Relaxed structures from a DFT study of the fcc Al(111) / 7 atomic planes of N-terminated rock-salt TiN(111) / fcc Al(111) junction

They can include metastable forms and reference structures, such as a clean host or a free molecule. Learned potentials proposed many of the starting structures, and made any amorphous part.

The stack (Al40N16Ti12), relaxed in r2SCAN under constraints:
68
Lattice="5.7613 0 0 -2.8806 4.9894 0 0 0 42" pbc="T T F"
Al 0 1.663 6.5
Al 2.881 1.663 6.5
Al -1.44 4.158 6.5
Al 1.44 4.158 6.5
Al 1.44 0.832 8.771
Al 4.321 0.832 8.771
Al 0 3.326 8.771
Al 2.881 3.326 8.771
Al 0.015 0.006 11.076
Al 2.896 0.006 11.076
Al -1.425 2.501 11.076
Al 1.456 2.501 11.076
Al 0.024 1.671 13.362
Al 2.904 1.671 13.362
Al -1.417 4.165 13.362
Al 1.464 4.165 13.362
Al 1.471 0.84 15.636
Al 4.352 0.84 15.636
Al 0.031 3.335 15.636
Al 2.911 3.335 15.636
N 0.031 0.009 16.686
N 2.912 0.008 16.685
N -1.409 2.503 16.685
N 1.471 2.503 16.686
Ti 0.03 1.673 18.094
Ti 2.911 1.673 18.093
Ti -1.41 4.167 18.093
Ti 1.471 4.167 18.094
N 1.472 0.841 19.306
N 4.352 0.841 19.306
N 0.031 3.335 19.306
N 2.912 3.335 19.306
Ti 0.032 0.009 20.558
Ti 2.912 0.009 20.558
Ti -1.408 2.504 20.558
Ti 1.472 2.504 20.558
N 0.032 1.672 21.809
N 2.913 1.672 21.809
N -1.408 4.166 21.809
N 1.472 4.166 21.809
Ti 1.474 0.84 23.022
Ti 4.354 0.84 23.022
Ti 0.033 3.335 23.022
Ti 2.914 3.334 23.022
N 0.033 0.009 24.43
N 2.914 0.009 24.43
N -1.407 2.504 24.43
N 1.473 2.504 24.43
Al 0.033 1.672 25.479
Al 2.914 1.672 25.479
Al -1.407 4.166 25.479
Al 1.474 4.166 25.479
Al 1.482 0.842 27.754
Al 4.362 0.842 27.754
Al 0.041 3.336 27.754
Al 2.922 3.336 27.754
Al 0.051 0.011 30.041
Al 2.932 0.011 30.041
Al -1.389 2.506 30.041
Al 1.492 2.506 30.041
Al 0.068 1.681 32.347
Al 2.949 1.681 32.347
Al -1.372 4.176 32.347
Al 1.509 4.176 32.347
Al 1.509 0.85 34.618
Al 4.389 0.85 34.618
Al 0.068 3.344 34.618
Al 2.949 3.344 34.618

The stack (Al40N16Ti12), relaxed in r2SCAN under constraints:
68
Lattice="5.7613 0 0 -2.8806 4.9894 0 0 0 42" pbc="T T F"
Al 0 1.663 6.5
Al 2.881 1.663 6.5
Al -1.44 4.158 6.5
Al 1.44 4.158 6.5
Al 1.44 0.832 8.771
Al 4.321 0.832 8.771
Al 0 3.326 8.771
Al 2.881 3.326 8.771
Al 0.015 0.006 11.075
Al 2.896 0.006 11.075
Al -1.425 2.501 11.075
Al 1.456 2.501 11.075
Al 0.023 1.67 13.361
Al 2.904 1.67 13.361
Al -1.417 4.165 13.361
Al 1.464 4.165 13.361
Al 1.471 0.84 15.635
Al 4.352 0.84 15.635
Al 0.031 3.334 15.635
Al 2.911 3.334 15.635
N 0.031 0.008 16.685
N 2.911 0.008 16.685
N -1.41 2.502 16.685
N 1.471 2.502 16.685
Ti 0.03 1.672 18.092
Ti 2.911 1.672 18.092
Ti -1.41 4.167 18.092
Ti 1.471 4.167 18.092
N 1.472 0.84 19.306
N 4.352 0.84 19.306
N 0.031 3.335 19.306
N 2.912 3.335 19.306
Ti 0.032 0.008 20.558
Ti 2.912 0.008 20.558
Ti -1.409 2.503 20.558
Ti 1.472 2.503 20.558
N 0.032 1.671 21.809
N 2.913 1.671 21.809
N -1.408 4.166 21.809
N 1.472 4.166 21.809
Ti 1.474 0.84 23.021
Ti 4.354 0.84 23.021
Ti 0.033 3.334 23.021
Ti 2.914 3.334 23.021
N 0.033 0.009 24.433
N 2.913 0.009 24.433
N -1.408 2.503 24.433
N 1.473 2.503 24.433
Al 0.032 1.671 25.477
Al 2.913 1.671 25.477
Al -1.408 4.166 25.477
Al 1.472 4.166 25.477
Al 1.476 0.842 27.77
Al 4.356 0.842 27.77
Al 0.036 3.337 27.77
Al 2.916 3.337 27.77
Al 0.031 1.678 30.072
Al 2.912 1.678 30.072
Al -1.409 4.173 30.072
Al 1.471 4.173 30.072
Al 0.022 0.006 32.375
Al 2.903 0.006 32.375
Al -1.418 2.501 32.375
Al 1.462 2.501 32.375
Al 1.462 0.838 34.646
Al 4.343 0.838 34.646
Al 0.022 3.333 34.646
Al 2.903 3.333 34.646

The stack (Al40N16Ti12), relaxed in r2SCAN under constraints:
68
Lattice="5.7613 0 0 -2.8806 4.9894 0 0 0 42" pbc="T T F"
Al 0 1.663 6.5
Al 2.881 1.663 6.5
Al -1.44 4.158 6.5
Al 1.44 4.158 6.5
Al 1.44 0.832 8.771
Al 4.321 0.832 8.771
Al 0 3.326 8.771
Al 2.881 3.326 8.771
Al 0.009 0.008 11.073
Al 2.89 0.008 11.073
Al -1.431 2.503 11.073
Al 1.449 2.503 11.073
Al 0.013 1.668 13.374
Al 2.894 1.668 13.374
Al -1.427 4.162 13.374
Al 1.453 4.162 13.374
Al 0.009 0.003 15.666
Al 2.89 0.003 15.666
Al -1.431 2.497 15.666
Al 1.45 2.497 15.666
N 1.45 0.834 16.711
N 4.331 0.834 16.711
N 0.01 3.329 16.711
N 2.89 3.329 16.711
Ti 0.01 1.665 18.122
Ti 2.891 1.665 18.122
Ti -1.43 4.16 18.122
Ti 1.451 4.16 18.122
N 0.009 0.002 19.335
N 2.89 0.002 19.335
N -1.431 2.497 19.335
N 1.45 2.497 19.335
Ti 1.449 0.834 20.585
Ti 4.33 0.834 20.585
Ti 0.009 3.328 20.585
Ti 2.89 3.328 20.585
N 0.009 1.666 21.838
N 2.889 1.666 21.838
N -1.432 4.16 21.838
N 1.449 4.16 21.838
Ti 0.007 0.003 23.051
Ti 2.888 0.003 23.051
Ti -1.433 2.497 23.051
Ti 1.448 2.497 23.051
N 1.448 0.833 24.458
N 4.328 0.833 24.458
N 0.007 3.328 24.458
N 2.888 3.328 24.458
Al 0.007 1.665 25.507
Al 2.888 1.665 25.507
Al -1.433 4.16 25.507
Al 1.448 4.16 25.507
Al 2.879 0 27.782
Al 5.76 0 27.782
Al 1.439 2.495 27.782
Al 4.32 2.495 27.782
Al 1.429 0.831 30.069
Al 4.31 0.831 30.069
Al -0.011 3.325 30.069
Al 2.87 3.325 30.069
Al -0.028 1.656 32.375
Al 2.853 1.656 32.375
Al -1.468 4.15 32.375
Al 1.412 4.15 32.375
Al 1.412 2.487 34.646
Al 4.293 2.487 34.646
Al -0.028 4.982 34.646
Al 2.853 4.982 34.646

The stack (Al40N16Ti12), relaxed in r2SCAN under constraints:
68
Lattice="5.7613 0 0 -2.8806 4.9894 0 0 0 42" pbc="T T F"
Al 1.427 0.87 6.5
Al 4.307 0.87 6.5
Al -0.014 3.364 6.5
Al 2.867 3.364 6.5
Al -0.014 0.038 8.771
Al 2.867 0.038 8.771
Al -1.454 2.533 8.771
Al 1.427 2.533 8.771
Al -0.005 1.709 11.073
Al 2.875 1.709 11.073
Al -1.445 4.204 11.073
Al 1.435 4.204 11.073
Al 1.438 0.876 13.373
Al 4.319 0.876 13.373
Al -0.002 3.371 13.373
Al 2.879 3.371 13.373
Al -0.007 1.707 15.666
Al 2.874 1.707 15.666
Al -1.447 4.202 15.666
Al 1.434 4.202 15.666
N -0.006 0.044 16.71
N 2.874 0.044 16.71
N -1.447 2.539 16.71
N 1.434 2.539 16.71
Ti 1.435 0.874 18.121
Ti 4.315 0.874 18.121
Ti -0.006 3.369 18.121
Ti 2.875 3.369 18.121
N -0.007 1.706 19.335
N 2.874 1.706 19.335
N -1.447 4.201 19.335
N 1.434 4.201 19.335
Ti -0.007 0.043 20.586
Ti 2.873 0.043 20.586
Ti -1.448 2.538 20.586
Ti 1.433 2.538 20.586
N 1.433 0.875 21.837
N 4.313 0.875 21.837
N -0.008 3.37 21.837
N 2.873 3.37 21.837
Ti -0.009 1.706 23.051
Ti 2.872 1.706 23.051
Ti -1.449 4.201 23.051
Ti 1.432 4.201 23.051
N -0.008 0.043 24.461
N 2.872 0.043 24.461
N -1.449 2.537 24.461
N 1.432 2.537 24.461
Al 1.433 0.874 25.506
Al 4.313 0.874 25.506
Al -0.008 3.369 25.506
Al 2.873 3.369 25.506
Al -0.012 1.704 27.799
Al 2.869 1.704 27.799
Al -1.452 4.199 27.799
Al 1.428 4.199 27.799
Al 1.432 0.869 30.1
Al 4.312 0.869 30.1
Al -0.009 3.363 30.1
Al 2.872 3.363 30.1
Al 0 0.045 32.403
Al 2.881 0.045 32.403
Al -1.44 2.54 32.403
Al 1.441 2.54 32.403
Al 0 1.708 34.674
Al 2.881 1.708 34.674
Al -1.44 4.203 34.674
Al 1.441 4.203 34.674

The stack (Al39N16Ti12), relaxed in r2SCAN under constraints:
67
Lattice="5.7613 0 0 -2.8806 4.9894 0 0 0 42" pbc="T T F"
Al 0 1.663 6.5
Al 2.881 1.663 6.5
Al -1.44 4.158 6.5
Al 1.44 4.158 6.5
Al 1.44 0.832 8.771
Al 4.321 0.832 8.771
Al 0 3.326 8.771
Al 2.881 3.326 8.771
Al 0.002 0.019 11.062
Al 2.884 0.01 11.098
Al -1.432 2.495 11.064
Al 1.437 2.497 11.065
Al 2.877 1.687 13.348
Al -1.463 4.161 13.335
Al 1.455 4.164 13.345
Al -0.005 1.673 13.38
Al 1.411 0.87 15.663
Al 4.366 0.867 15.662
Al 0.01 3.294 15.664
N 2.888 0.012 16.611
N 0.008 0.078 16.747
N -1.377 2.476 16.746
N 1.393 2.476 16.748
Ti 2.889 1.721 17.971
Ti -1.47 4.151 17.971
Ti 1.485 4.151 17.971
Ti 0.007 1.677 18.085
N 1.462 0.838 19.241
N 4.315 0.838 19.24
N 2.888 3.341 19.233
N 0.008 3.357 19.241
Ti 0.007 0.006 20.494
Ti 2.889 0.014 20.491
Ti -1.44 2.513 20.493
Ti 1.455 2.513 20.493
N 0.008 1.677 21.737
N 2.888 1.676 21.744
N -1.432 4.173 21.744
N 1.447 4.173 21.744
Ti 2.889 3.341 22.943
Ti 1.451 0.845 22.952
Ti 4.328 0.845 22.951
Ti 0.008 3.343 22.952
N 0.007 0.016 24.358
N 2.888 0.016 24.363
N -1.433 2.511 24.359
N 1.448 2.511 24.359
Al 0.008 1.678 25.407
Al 2.888 1.679 25.407
Al -1.433 4.173 25.407
Al 1.449 4.173 25.408
Al 1.457 0.85 27.682
Al 4.338 0.85 27.682
Al 0.017 3.344 27.682
Al 2.897 3.344 27.682
Al 0.027 0.021 29.969
Al 2.908 0.021 29.969
Al -1.413 2.515 29.969
Al 1.467 2.515 29.969
Al 0.045 1.691 32.275
Al 2.925 1.691 32.275
Al -1.396 4.185 32.275
Al 1.485 4.185 32.275
Al 1.485 0.859 34.546
Al 4.366 0.859 34.546
Al 0.045 3.354 34.546
Al 2.925 3.354 34.546

One of the parted halves (Al20N16Ti12), relaxed in r2SCAN with the first 8 atoms held:
48
Lattice="5.7613 0 0 -2.8806 4.9894 0 0 0 42" pbc="T T F"
Al 0 1.663 6.5
Al 2.881 1.663 6.5
Al -1.44 4.158 6.5
Al 1.44 4.158 6.5
Al 1.44 0.832 8.771
Al 4.321 0.832 8.771
Al 0 3.326 8.771
Al 2.881 3.326 8.771
Al 0.014 0.01 11.077
Al 2.894 0.01 11.077
Al -1.427 2.505 11.077
Al 1.454 2.505 11.077
Al 0.023 1.682 13.365
Al 2.903 1.681 13.365
Al -1.418 4.176 13.365
Al 1.463 4.176 13.365
Al 1.471 0.857 15.643
Al 4.351 0.857 15.643
Al 0.03 3.351 15.643
Al 2.911 3.351 15.643
N 0.03 0.025 16.687
N 2.911 0.025 16.687
N -1.41 2.52 16.687
N 1.471 2.52 16.687
Ti 0.028 1.691 18.106
Ti 2.909 1.691 18.106
Ti -1.413 4.187 18.106
Ti 1.468 4.187 18.106
N 1.469 0.859 19.306
N 4.349 0.859 19.307
N 0.028 3.354 19.306
N 2.909 3.354 19.306
Ti 0.029 0.027 20.563
Ti 2.909 0.027 20.563
Ti -1.412 2.522 20.562
Ti 1.469 2.522 20.564
N 0.028 1.692 21.726
N 2.908 1.692 21.726
N -1.413 4.186 21.725
N 1.468 4.186 21.726
Ti 1.467 0.861 23.262
Ti 4.348 0.861 23.263
Ti 0.027 3.355 23.262
Ti 2.907 3.355 23.262
N 0.027 0.029 24.097
N 2.907 0.029 24.097
N -1.414 2.524 24.097
N 1.467 2.524 24.097

One of the parted halves (Al20), relaxed in r2SCAN with the first 8 atoms held:
20
Lattice="5.7613 0 0 -2.8806 4.9894 0 0 0 42" pbc="T T F"
Al 0.068 1.681 32.347
Al 2.949 1.681 32.347
Al -1.372 4.176 32.347
Al 1.509 4.176 32.347
Al 1.509 0.85 34.618
Al 4.389 0.85 34.618
Al 0.068 3.344 34.618
Al 2.949 3.344 34.618
Al 0.11 1.678 25.445
Al 2.99 1.677 25.444
Al -1.33 4.172 25.445
Al 1.551 4.173 25.445
Al 1.544 0.848 27.753
Al 4.424 0.847 27.752
Al 0.104 3.343 27.753
Al 2.984 3.342 27.752
Al 0.087 0.017 30.049
Al 2.968 0.017 30.049
Al -1.354 2.512 30.049
Al 1.527 2.512 30.049
